Relaxed crystal structures

CsNa2VS4 (I-42m), relaxed in r2SCAN:
{"group": "I-42m", "cell": {"a": 7.156, "c": 8.816}, "sites": [["Cs", "2a", 0, 0, 0], ["Na", "4d", 0, 0.5, 0.25], ["V", "2b", 0, 0, 0.5], ["S", "8i", 0.174, 0.174, 0.359]]}

LiAl2VN4 (I-42m), relaxed in r2SCAN:
{"group": "I-42m", "cell": {"a": 4.471, "c": 8.5}, "sites": [["Li", "2a", 0, 0, 0], ["Al", "4d", 0, 0.5, 0.25], ["V", "2b", 0, 0, 0.5], ["N", "8i", 0.2267, 0.2267, 0.3713]]}

KLi2VS4 (I-42m), relaxed in r2SCAN:
{"group": "I-42m", "cell": {"a": 6.575, "c": 8.339}, "sites": [["K", "2a", 0, 0, 0], ["Li", "4d", 0, 0.5, 0.25], ["V", "2b", 0, 0, 0.5], ["S", "8i", 0.1885, 0.1885, 0.3499]]}

Na2TlVO4 (I-42m), relaxed in r2SCAN:
{"group": "I-42m", "cell": {"a": 5.766, "c": 7.403}, "sites": [["Tl", "2a", 0, 0, 0], ["Na", "4d", 0, 0.5, 0.25], ["V", "2b", 0, 0, 0.5], ["O", "8i", 0.1726, 0.1726, 0.3667]]}

Tl3VO4 (I-42m), relaxed in r2SCAN:
{"group": "I-42m", "cell": {"a": 5.613, "c": 10.64}, "sites": [["Tl", "2a", 0, 0, 0], ["Tl", "4d", 0, 0.5, 0.25], ["V", "2b", 0, 0, 0.5], ["O", "8i", 0.1773, 0.1773, 0.4069]]}
